Relaxed point defects in Mg3Si2Se6 (P-31c)

Each is one defect in a periodic cell, named by the atoms that it adds and removes. Nearby atoms may have rearranged, and its site needn't be the most stable one. Unless it was free, the lattice is the bulk crystal's, which may come from another functional.

Se in place of one Mg atom (Mg17Se37Si12, charge -2), relaxed in r2SCAN+rVV10:
66
Lattice="9.7552 5.6322 0 0 11.2643 0 0 0 13.6162" pbc="T T T"
Mg 9.705 13.222 0.108
Mg 3.225 1.898 0.159
Si 3.249 5.653 1.105
Si 6.56 11.337 1.112
Si 9.606 5.893 1.307
Se 5.336 9.464 1.624
Se 5.423 5.549 1.704
Se 2.202 7.573 1.689
Se 2.161 11.147 1.704
Se 8.718 11.366 1.692
Se 5.423 13.201 1.715
Se 8.655 15.008 1.694
Se 0.081 2.612 1.947
Se 2.459 3.747 1.891
Se 7.707 7.047 2.073
Mg 3.273 9.413 3.395
Mg 6.586 14.973 3.41
Se 1.101 5.605 5.042
Se 1.137 1.867 5.147
Se 4.367 7.558 5.106
Se 1.178 9.347 5.136
Se 7.662 9.36 5.059
Se 4.328 11.233 5.122
Se 4.448 3.757 5.157
Se 7.61 5.516 5.214
Se 7.589 13.16 5.153
Si 3.25 5.644 5.673
Si 0.081 11.249 5.735
Si 6.539 11.193 5.683
Mg 0.04 3.756 6.711
Mg 0.075 7.439 6.694
Mg 6.563 7.55 6.683
Mg 3.248 13.12 6.731
Mg 3.285 9.383 6.891
Mg 6.525 14.986 6.929
Si 3.29 5.645 7.964
Si 0.037 11.254 8.014
Si 6.543 11.266 7.97
Se 2.184 3.724 8.506
Se 5.491 5.666 8.537
Se 8.669 7.537 8.531
Se 5.45 9.345 8.54
Se 8.747 11.267 8.537
Se 5.376 13.142 8.536
Se 8.708 14.949 8.536
Se 2.156 7.535 8.551
Se 2.231 11.254 8.616
Mg 3.23 1.923 10.22
Mg 6.537 7.519 10.174
Mg 0.001 7.58 10.208
Se 4.326 7.605 11.824
Se 7.595 13.207 11.839
Se 1.141 1.988 11.95
Se 4.354 3.769 11.854
Se 7.53 5.713 11.886
Se 1.062 5.767 11.858
Se 7.569 9.387 11.887
Se 4.266 11.352 11.903
Se 0.99 9.473 11.986
Si 3.272 5.675 12.432
Si 6.475 11.321 12.446
Si 9.696 5.788 12.607
Mg 3.183 9.436 13.532
Mg 9.723 9.624 13.46
Mg 6.528 3.771 13.572
Mg 6.38 7.577 13.562

Se in place of one Mg atom (Mg17Se37Si12, charge -4), loosely relaxed in r2SCAN+rVV10:
66
Lattice="9.7552 5.6322 0 0 11.2643 0 0 0 13.6162" pbc="T T T"
Mg 9.742 13.126 0.135
Mg 3.289 2.022 0.151
Mg 6.7 7.393 0.475
Si 6.948 10.817 0.749
Si 3.292 5.648 1.181
Si 0.009 0.029 1.303
Se 5.526 13.116 1.489
Se 5.391 9.388 1.679
Se 8.669 14.979 1.72
Se 5.476 5.555 1.82
Se 2.218 7.584 1.755
Mg 9.674 9.374 1.756
Se 2.257 11.245 1.759
Se 2.412 3.73 1.975
Se 8.591 11.631 2.077
Se 8.63 7.163 2.493
Mg 6.418 14.704 3.337
Mg 3.341 9.444 3.413
Se 1.124 5.582 5.002
Se 4.365 7.486 5.022
Se 1.145 9.376 5.059
Se 1.128 1.871 5.174
Se 4.448 3.685 5.211
Se 7.557 5.429 5.245
Se 7.648 9.357 5.158
Se 4.353 11.205 5.198
Se 7.494 13.131 5.274
Si 3.262 5.597 5.648
Si 0.022 11.262 5.735
Si 6.53 11.143 5.979
Mg 0.085 7.492 6.572
Mg 6.539 7.461 6.67
Mg 0.041 3.762 6.751
Mg 3.218 9.344 6.798
Mg 3.253 13.057 6.785
Mg 6.524 14.902 7.029
Si 3.3 5.608 7.945
Si 0.013 11.255 8.019
Se 5.263 9.115 8.32
Si 6.578 11.085 8.345
Se 8.934 11.443 8.287
Se 2.184 3.692 8.495
Se 2.182 7.511 8.497
Se 8.618 7.52 8.542
Se 5.477 5.567 8.589
Se 2.208 11.231 8.595
Se 5.356 13.053 8.635
Se 8.75 14.939 8.562
Mg 3.185 1.905 10.25
Mg 0.094 7.481 10.221
Mg 6.416 7.591 10.223
Se 7.26 10.148 10.595
Se 1.174 1.965 11.948
Se 4.336 3.848 11.86
Se 7.649 13.396 11.863
Se 1.059 5.764 11.954
Se 7.572 5.792 12.005
Se 4.477 7.617 12.039
Se 1.069 9.425 12.025
Se 4.198 11.475 11.983
Si 6.448 11.501 12.227
Si 3.251 5.734 12.494
Si 0.037 0.14 12.589
Se 8.298 9.168 13.306
Mg 6.489 3.776 13.589
Mg 3.273 9.459 13.574

Se in place of one Mg atom (Mg17Se37Si12, charge +1, atomic moments summing to 0.7 μB), relaxed in r2SCAN+rVV10:
66
Lattice="9.7552 5.6322 0 0 11.2643 0 0 0 13.6162" pbc="T T T"
Mg 6.467 7.503 0.059
Mg 9.724 13.173 0.152
Si 0.048 0.041 1.075
Si 3.255 5.676 1.148
Si 6.492 11.309 1.237
Se 8.694 7.639 1.635
Se 2.079 3.754 1.682
Se 5.449 5.606 1.733
Se 2.164 7.568 1.729
Se 5.389 9.373 1.726
Se 2.228 11.254 1.686
Se 5.36 13.232 1.703
Se 8.629 15.102 1.713
Se 8.603 11.493 2.033
Mg 3.27 9.392 3.426
Mg 6.496 15.002 3.428
Mg 9.702 9.45 3.457
Se 1.068 1.925 5.069
Se 4.356 3.733 5.065
Se 1.047 5.625 5.1
Se 7.547 5.624 5.057
Se 4.328 7.551 5.107
Se 1.129 9.366 5.073
Se 7.624 9.352 5.107
Se 4.303 11.24 5.083
Se 7.566 13.194 5.122
Si 9.751 16.891 5.633
Si 3.248 5.627 5.664
Si 6.499 11.251 5.663
Mg 0.002 7.514 6.731
Mg 6.501 7.49 6.733
Mg 3.244 13.131 6.707
Mg 0.008 3.747 6.886
Mg 6.488 3.759 6.858
Mg 3.25 9.362 6.88
Si 0.009 11.267 7.929
Si 3.232 5.613 7.957
Si 6.512 11.245 7.957
Se 2.175 3.678 8.517
Se 5.44 5.615 8.51
Se 2.113 7.504 8.548
Se 8.63 7.517 8.512
Se 5.436 9.32 8.532
Se 2.215 11.249 8.49
Se 8.71 11.272 8.536
Se 5.395 13.151 8.5
Se 8.661 14.985 8.484
Mg 3.337 13.068 10.129
Mg 6.509 7.423 10.151
Mg 9.678 13.183 10.155
Se 1.208 1.751 11.722
Se 4.343 3.686 11.881
Se 7.549 5.659 11.898
Se 4.38 7.506 11.884
Se 1.084 9.269 11.896
Se 7.609 9.327 11.94
Se 4.376 11.242 11.891
Se 1.042 5.685 11.967
Se 7.663 13.154 11.956
Si 0.021 11.217 12.393
Si 3.286 5.591 12.475
Si 6.549 11.273 12.552
Mg 6.5 3.764 13.54
Mg 3.268 9.382 13.533
Se 0.029 3.814 13.562
Mg 3.254 13.097 13.608

Se in place of one Mg atom (Mg17Se37Si12, charge -1, atomic moments summing to 0.6 μB), relaxed in r2SCAN+rVV10:
66
Lattice="9.7552 5.6322 0 0 11.2643 0 0 0 13.6162" pbc="T T T"
Mg 9.744 13.149 0.053
Mg 3.219 1.963 0.169
Si 6.524 11.291 1.138
Si 9.612 5.596 1.196
Si 3.354 5.732 1.153
Se 5.564 5.648 1.681
Se 2.195 7.611 1.7
Se 5.35 9.408 1.679
Se 5.417 13.175 1.737
Se 8.613 14.885 1.696
Se 2.086 11.29 1.763
Se 8.679 11.368 1.777
Se 0.307 3.157 1.995
Se 8.143 7.172 1.978
Se 2.739 3.838 2.103
Mg 3.244 9.422 3.443
Mg 6.504 14.993 3.465
Se 1.076 5.611 5.048
Se 1.099 1.876 5.116
Se 4.336 7.559 5.111
Se 1.143 9.346 5.125
Se 7.626 9.365 5.05
Se 4.295 11.245 5.116
Se 4.443 3.765 5.206
Se 7.579 5.542 5.179
Se 7.563 13.167 5.154
Si 3.221 5.651 5.687
Si 6.509 11.2 5.68
Si 0.047 11.255 5.711
Mg 3.211 1.858 6.727
Mg 0.004 3.756 6.698
Mg 0.048 7.441 6.695
Mg 6.531 7.558 6.681
Mg 3.255 9.385 6.891
Mg 6.517 14.997 6.938
Si 3.255 5.637 7.975
Si 0.006 11.259 7.995
Si 6.509 11.262 7.969
Se 2.147 3.716 8.513
Se 5.458 5.651 8.541
Se 8.64 7.538 8.522
Se 5.413 9.345 8.54
Se 8.718 11.255 8.529
Se 5.359 13.142 8.546
Se 8.685 14.953 8.531
Se 2.134 7.533 8.559
Se 2.202 11.257 8.594
Mg 6.495 7.486 10.135
Mg 3.226 1.904 10.183
Mg 9.732 13.17 10.161
Se 7.509 9.372 11.848
Se 4.322 3.739 11.9
Se 1.084 5.749 11.879
Se 7.534 5.672 11.851
Se 4.353 7.581 11.859
Se 1.047 9.392 11.923
Se 4.247 11.365 11.941
Se 7.605 13.172 11.866
Se 1.135 1.915 11.953
Si 3.29 5.669 12.477
Si 9.707 5.669 12.511
Si 6.455 11.308 12.467
Mg 9.67 9.53 13.234
Mg 6.498 15.012 13.546
Mg 6.449 7.535 13.591
Mg 3.21 9.451 13.554

Se in place of one Mg atom (Mg17Se37Si12, charge -3, atomic moments summing to 0.6 μB), loosely relaxed in r2SCAN+rVV10:
66
Lattice="9.7552 5.6322 0 0 11.2643 0 0 0 13.6162" pbc="T T T"
Mg 3.241 1.95 0.101
Mg 9.744 13.107 0.128
Mg 6.55 7.367 0.379
Si 6.723 11.075 0.955
Si 3.267 5.6 1.191
Si 9.73 5.678 1.268
Se 5.483 13.093 1.562
Se 5.349 9.388 1.724
Se 2.217 11.233 1.741
Se 8.659 14.981 1.697
Se 5.463 5.523 1.791
Se 2.207 7.54 1.764
Mg 9.691 9.417 1.832
Se 2.419 3.669 1.982
Se 8.585 11.65 2.103
Se 8.572 7.191 2.428
Mg 3.299 9.433 3.408
Mg 6.489 14.806 3.359
Se 1.125 5.609 5.043
Se 1.124 1.884 5.138
Se 4.373 7.534 5.08
Se 1.165 9.367 5.083
Se 7.661 9.374 5.081
Se 4.329 11.255 5.115
Se 4.462 3.731 5.207
Se 7.575 5.476 5.217
Se 7.539 13.201 5.213
Si 3.271 5.63 5.679
Si 6.53 11.206 5.734
Si 0.044 11.263 5.712
Mg 0.086 7.497 6.635
Mg 0.045 3.758 6.733
Mg 6.569 7.509 6.675
Mg 3.27 9.382 6.832
Mg 3.247 13.109 6.752
Mg 6.539 14.971 7.006
Si 3.296 5.628 7.972
Si 6.554 11.212 8.028
Si 0.033 11.262 7.995
Se 5.398 9.264 8.399
Se 8.824 11.38 8.354
Se 2.188 3.707 8.513
Se 2.176 7.531 8.53
Se 8.642 7.525 8.522
Se 5.484 5.643 8.58
Se 2.234 11.249 8.561
Se 5.384 13.098 8.596
Se 8.757 14.949 8.554
Mg 3.211 1.862 10.249
Mg 0.085 7.516 10.266
Mg 6.469 7.542 10.274
Se 7.49 9.888 10.921
Se 1.187 1.931 11.9
Se 4.338 3.79 11.875
Se 4.254 11.38 11.943
Se 7.635 13.298 11.88
Se 1.051 5.732 11.954
Se 7.568 5.713 11.954
Se 1.065 9.403 12.024
Se 4.462 7.572 12.052
Si 6.5 11.361 12.293
Si 3.236 5.679 12.505
Si 0.023 0.126 12.558
Se 8.279 9.051 13.417
Mg 3.253 9.437 13.574
Mg 6.504 15.006 13.557

Se in place of one Si atom (Mg18Se37Si11, charge -2), loosely relaxed in r2SCAN+rVV10:
66
Lattice="9.7552 5.6322 0 0 11.2643 0 0 0 13.6162" pbc="T T T"
Mg 3.275 1.991 0.008
Mg 9.719 9.37 0
Mg 9.738 13.254 0.088
Mg 6.695 7.541 0.211
Si 6.538 11.284 1.1
Si 3.246 5.711 1.182
Se 0.405 10.433 1.435
Se 8.081 14.628 1.531
Se 8.766 7.674 1.61
Se 2.166 3.811 1.735
Se 5.439 5.633 1.709
Se 2.152 7.65 1.694
Se 5.51 9.342 1.701
Se 8.731 11.297 1.688
Se 2.688 11.469 1.681
Se 5.308 13.108 1.724
Mg 9.604 9.334 3.245
Mg 6.388 3.741 3.342
Mg 3.351 9.524 3.26
Se 1.147 9.402 5.035
Se 1.035 1.948 5.093
Se 4.361 3.747 5.115
Se 1.02 5.607 5.075
Se 7.527 5.599 5.066
Se 4.297 7.564 5.091
Se 7.61 9.384 5.118
Se 4.296 11.239 5.137
Se 7.54 13.196 5.118
Si 9.735 5.634 5.616
Si 3.213 5.641 5.655
Si 6.492 11.269 5.705
Mg 3.206 1.876 6.717
Mg 6.485 7.504 6.712
Mg 9.747 13.154 6.681
Mg 6.487 3.754 6.884
Mg 3.246 9.384 6.868
Mg 9.724 9.39 6.861
Si 9.734 5.626 7.913
Si 3.237 5.637 7.954
Si 6.487 11.267 7.989
Se 2.147 3.708 8.511
Se 5.443 5.666 8.53
Se 2.095 7.527 8.507
Se 8.597 7.504 8.512
Se 5.426 9.321 8.524
Se 2.177 11.286 8.502
Se 8.703 11.296 8.516
Se 5.32 13.155 8.522
Se 8.672 14.961 8.486
Mg 3.167 1.836 10.255
Mg 6.544 7.487 10.312
Mg 9.751 13.149 10.253
Se 4.278 3.788 11.814
Se 7.636 9.386 11.821
Se 4.338 11.303 11.82
Se 7.573 13.192 11.757
Se 1.029 5.682 11.916
Se 4.433 7.556 11.942
Se 1.14 9.35 11.852
Se 1.119 1.791 12.065
Se 7.67 5.679 12.098
Si 6.533 11.285 12.403
Si 3.228 5.709 12.499
Si 0.091 11.133 12.851
Mg 6.349 3.792 13.426
Mg 3.308 9.499 13.591

Se in place of one Si atom (Mg18Se37Si11, charge -4), loosely relaxed in r2SCAN+rVV10:
66
Lattice="9.7552 5.6322 0 0 11.2643 0 0 0 13.6162" pbc="T T T"
Mg 3.147 9.606 0.014
Mg 6.53 7.584 0.073
Mg 9.632 13.323 0.118
Si 6.484 11.293 1.046
Si 3.213 5.794 1.156
Se 8.691 7.74 1.414
Se 5.349 13.22 1.548
Se 2.132 3.887 1.698
Se 5.399 9.392 1.661
Se 8.671 11.306 1.662
Se 8.207 14.823 1.715
Se 5.386 5.696 1.755
Se 2.07 7.669 1.763
Se 2.739 11.659 1.956
Se 0.467 10.706 2.583
Mg 9.679 9.272 3.218
Mg 3.063 9.508 3.348
Mg 6.336 3.709 3.355
Se 1.061 1.982 5.075
Se 7.512 5.434 5.07
Se 1.06 5.524 5.134
Se 4.378 7.464 5.125
Se 7.646 9.305 5.073
Si 0.105 11.081 5.127
Se 7.568 13.099 5.105
Se 4.373 3.658 5.157
Se 4.327 11.141 5.176
Se 1.347 9.087 5.36
Si 3.262 5.579 5.709
Si 6.528 11.181 5.698
Mg 6.559 7.372 6.685
Mg 3.216 13.055 6.714
Mg 0.008 7.384 6.804
Mg 9.729 9.301 6.88
Mg 6.55 14.908 6.901
Mg 3.338 9.312 7.012
Si 0.033 11.187 7.553
Si 3.286 5.568 8.006
Si 6.543 11.194 7.987
Se 8.634 7.388 8.379
Se 2.17 11.274 8.44
Se 8.751 14.924 8.425
Se 2.175 3.645 8.515
Se 5.507 9.23 8.522
Se 5.36 13.072 8.534
Se 5.492 5.562 8.561
Se 2.185 7.439 8.624
Se 8.736 11.23 8.571
Mg 3.087 1.869 10.28
Mg 6.556 7.396 10.316
Mg 0.132 7.727 10.381
Se 7.587 9.45 11.729
Se 4.305 3.85 11.845
Se 4.261 11.353 11.842
Se 7.562 13.241 11.788
Se 1.025 5.734 11.898
Se 4.354 7.648 11.914
Se 1.104 1.944 11.999
Se 7.606 5.773 12.071
Se 1 9.427 12.114
Si 6.484 11.323 12.356
Si 3.224 5.766 12.477
Si 9.699 5.862 13.418
Mg 6.456 3.904 13.468
Mg 9.722 9.471 13.457
Mg 3.153 2.049 13.602

Se in place of one Si atom (Mg18Se37Si11, charge +1, atomic moments summing to 0.7 μB), relaxed in r2SCAN+rVV10:
66
Lattice="9.7552 5.6322 0 0 11.2643 0 0 0 13.6162" pbc="T T T"
Mg 3.317 1.925 0.036
Mg 6.442 7.528 0.04
Mg 9.747 13.073 0.062
Si 3.249 5.646 1.135
Si 6.513 11.258 1.113
Se 0.008 0.014 1.392
Se 8.393 14.769 1.631
Se 2.13 3.745 1.689
Se 5.453 5.586 1.684
Se 2.167 7.564 1.703
Se 8.611 7.783 1.665
Se 5.393 9.367 1.72
Se 2.489 11.231 1.664
Se 8.706 11.198 1.717
Se 5.434 13.162 1.734
Mg 0.046 3.789 3.462
Mg 6.465 3.753 3.452
Mg 3.266 9.354 3.45
Se 1.087 1.914 5.084
Se 4.369 3.733 5.104
Se 1.057 5.633 5.103
Se 7.556 5.624 5.062
Se 4.341 7.546 5.111
Se 1.119 9.37 5.068
Se 7.645 9.373 5.098
Se 4.308 11.239 5.092
Se 7.574 13.19 5.114
Si 3.254 5.629 5.682
Si 6.507 11.258 5.671
Si 9.752 16.893 5.652
Mg 6.515 7.516 6.729
Mg 3.256 13.129 6.731
Mg 9.743 13.145 6.735
Mg 0.002 3.763 6.887
Mg 6.494 3.755 6.886
Mg 3.253 9.381 6.881
Si -0.001 0.003 7.95
Si 3.252 5.637 7.98
Si 6.506 11.267 7.963
Se 2.169 3.701 8.521
Se 5.462 5.651 8.537
Se 2.113 7.534 8.532
Se 8.633 7.528 8.523
Se 5.422 9.341 8.51
Se 2.198 11.271 8.529
Se 8.708 11.277 8.531
Se 5.371 13.158 8.521
Se 8.67 14.98 8.519
Mg 6.512 7.529 10.172
Mg 3.255 13.118 10.171
Mg 9.731 13.146 10.176
Se 4.323 3.724 11.843
Se 1.046 5.677 11.863
Se 4.376 7.528 11.863
Se 7.588 9.342 11.867
Se 4.304 11.292 11.87
Se 7.614 13.154 11.863
Se 1.127 1.859 11.998
Se 7.581 5.688 11.997
Se 1.053 9.357 12.014
Si 6.505 11.256 12.42
Si 3.246 5.638 12.453
Si 0.001 11.261 12.553
Mg 6.431 3.743 13.474
Mg 0.021 3.809 13.488
Mg 3.294 9.353 13.502

Se in place of one Si atom (Mg18Se37Si11, charge -1, atomic moments summing to 0.6 μB), relaxed in r2SCAN+rVV10:
66
Lattice="9.7552 5.6322 0 0 11.2643 0 0 0 13.6162" pbc="T T T"
Mg 6.595 7.5 0.14
Mg 9.674 13.153 0.084
Si 6.527 11.256 1.095
Si 3.219 5.726 1.161
Se 0.272 10.818 1.483
Se 8.156 14.708 1.533
Se 2.146 3.809 1.707
Se 5.412 5.608 1.697
Se 2.128 7.659 1.706
Se 8.664 7.696 1.679
Se 5.501 9.319 1.713
Se 8.722 11.246 1.691
Se 2.694 11.466 1.68
Se 5.354 13.108 1.704
Mg 9.699 9.355 3.329
Mg 3.337 9.498 3.31
Mg 6.421 3.72 3.362
Se 1.143 9.399 5.035
Se 1.057 1.939 5.096
Se 4.367 3.741 5.105
Se 1.031 5.609 5.078
Se 7.537 5.599 5.06
Se 4.307 7.561 5.091
Se 7.627 9.381 5.11
Se 4.308 11.24 5.132
Se 7.558 13.193 5.115
Si 9.74 5.633 5.628
Si 3.228 5.636 5.656
Si 6.506 11.265 5.698
Mg 3.229 1.874 6.724
Mg 6.495 7.505 6.708
Mg 9.752 13.15 6.695
Mg 6.492 3.753 6.881
Mg 3.253 9.385 6.869
Mg 9.732 9.391 6.872
Si 9.741 5.628 7.926
Si 3.244 5.636 7.956
Si 6.495 11.266 7.983
Se 2.154 3.706 8.511
Se 5.45 5.661 8.53
Se 2.106 7.531 8.512
Se 8.608 7.51 8.513
Se 5.43 9.322 8.519
Se 2.183 11.279 8.517
Se 8.706 11.29 8.523
Se 5.34 13.158 8.523
Se 8.677 14.964 8.502
Mg 3.197 1.847 10.219
Mg 9.752 13.147 10.228
Mg 6.535 7.497 10.26
Se 4.285 3.782 11.817
Se 7.621 9.352 11.845
Se 4.327 11.291 11.811
Se 7.577 13.164 11.776
Se 1.023 5.672 11.891
Se 4.416 7.551 11.922
Se 1.119 1.805 12.046
Se 1.11 9.321 11.977
Se 7.655 5.672 12.061
Si 6.519 11.26 12.402
Si 3.218 5.7 12.479
Si 0.069 11.168 12.774
Mg 6.367 3.756 13.429
Mg 3.307 1.981 13.606
Mg 9.734 9.364 13.589
Mg 3.345 9.478 13.586

Se in place of one Si atom (Mg18Se37Si11, charge -3, atomic moments summing to 0.6 μB), relaxed in r2SCAN+rVV10:
66
Lattice="9.7552 5.6322 0 0 11.2643 0 0 0 13.6162" pbc="T T T"
Mg 3.162 9.547 0.005
Mg 6.548 7.527 0.068
Mg 9.709 13.263 0.146
Si 6.511 11.255 1.059
Si 3.239 5.706 1.199
Se 8.748 7.625 1.38
Se 5.343 13.143 1.614
Se 2.167 3.786 1.719
Se 5.487 9.322 1.686
Se 8.711 11.217 1.654
Se 8.136 14.643 1.662
Se 5.427 5.645 1.757
Se 2.122 7.598 1.786
Se 2.725 11.522 1.788
Se 0.473 10.378 1.957
Mg 9.66 9.228 3.178
Mg 3.291 9.499 3.264
Mg 6.341 3.694 3.35
Se 1.038 1.907 5.08
Se 4.368 3.725 5.141
Se 1.034 5.575 5.084
Se 7.541 5.55 5.088
Se 4.318 7.554 5.108
Se 7.647 9.348 5.097
Se 4.325 11.209 5.148
Se 7.555 13.168 5.129
Se 1.207 9.346 5.167
Si 9.752 16.85 5.631
Si 3.224 5.636 5.667
Si 6.521 11.233 5.708
Mg 0 7.484 6.742
Mg 6.514 7.471 6.725
Mg 3.226 13.107 6.735
Mg 3.284 9.379 6.931
Mg 9.729 9.377 6.88
Mg 6.507 14.979 6.915
Si 9.752 16.89 7.929
Si 3.245 5.628 7.962
Si 6.529 11.24 7.995
Se 2.16 3.693 8.501
Se 5.449 5.64 8.536
Se 2.117 7.516 8.536
Se 8.602 7.497 8.518
Se 5.463 9.292 8.525
Se 2.191 11.292 8.533
Se 8.729 11.299 8.548
Se 5.341 13.123 8.52
Se 8.7 14.956 8.524
Mg 3.144 1.907 10.304
Mg 6.512 7.408 10.37
Mg 0.114 7.716 10.409
Se 7.608 9.412 11.743
Se 4.336 3.834 11.828
Se 4.302 11.31 11.809
Se 7.569 13.197 11.781
Se 1.044 5.721 11.903
Se 4.338 7.626 11.947
Se 1.156 1.901 12.002
Se 7.613 5.711 12.079
Se 0.974 9.451 12.155
Si 6.502 11.287 12.365
Si 3.236 5.721 12.514
Mg 0 3.781 13.441
Mg 6.443 3.832 13.445
Si 9.716 5.831 13.408
Mg 3.232 1.98 13.584

Se in place of one Si atom (Mg18Se37Si11, charge -5, atomic moments summing to 0.6 μB), loosely relaxed in r2SCAN+rVV10:
66
Lattice="9.7552 5.6322 0 0 11.2643 0 0 0 13.6162" pbc="T T T"
Mg 6.585 7.545 0.06
Mg 3.154 9.597 0.05
Mg 9.675 13.285 0.137
Si 6.522 11.267 1.047
Si 3.233 5.73 1.151
Se 8.709 7.667 1.513
Se 5.445 13.23 1.546
Se 8.273 14.91 1.602
Se 2.168 3.828 1.716
Se 5.417 5.66 1.713
Se 5.464 9.352 1.666
Se 8.713 11.28 1.658
Se 2.123 7.613 1.758
Se 2.956 11.683 1.923
Se 0.798 10.58 2.287
Mg 6.418 3.751 3.338
Mg 9.711 9.265 3.254
Mg 3.064 9.47 3.37
Se 1.1 2.082 5.122
Se 4.34 3.689 5.133
Se 7.39 5.43 5.145
Se 1.025 5.594 5.13
Se 4.351 7.499 5.128
Se 7.626 9.335 5.079
Se 7.541 13.128 5.111
Si 0.047 11.141 5.178
Se 4.294 11.165 5.183
Se 1.294 9.102 5.356
Si 3.227 5.605 5.7
Si 6.497 11.204 5.69
Mg 3.188 1.85 6.714
Mg 6.523 7.397 6.687
Mg 9.736 13.075 6.819
Mg 9.724 9.339 6.872
Mg 6.499 14.941 6.918
Mg 3.284 9.339 6.995
Si 9.75 16.855 7.579
Si 3.245 5.6 8
Si 6.519 11.222 7.979
Se 8.597 7.432 8.385
Se 2.147 11.31 8.444
Se 2.139 3.689 8.54
Se 5.465 9.266 8.519
Se 5.331 13.093 8.532
Se 8.717 14.959 8.466
Se 5.438 5.593 8.575
Se 2.155 7.474 8.639
Se 8.713 11.26 8.57
Mg 3.031 1.874 10.301
Mg 6.481 7.424 10.31
Mg 0.117 7.712 10.402
Se 7.608 9.41 11.746
Se 4.303 3.833 11.818
Se 4.288 11.327 11.823
Se 7.571 13.206 11.781
Se 1.015 5.688 11.91
Se 4.313 7.655 11.947
Se 7.515 5.767 11.951
Se 1.131 1.86 12.051
Se 1.01 9.391 12.137
Si 6.5 11.289 12.356
Si 3.218 5.74 12.475
Mg 6.469 3.902 13.393
Mg 0.004 3.732 13.493
Si 9.601 5.698 13.515
Mg 3.198 2.034 13.578
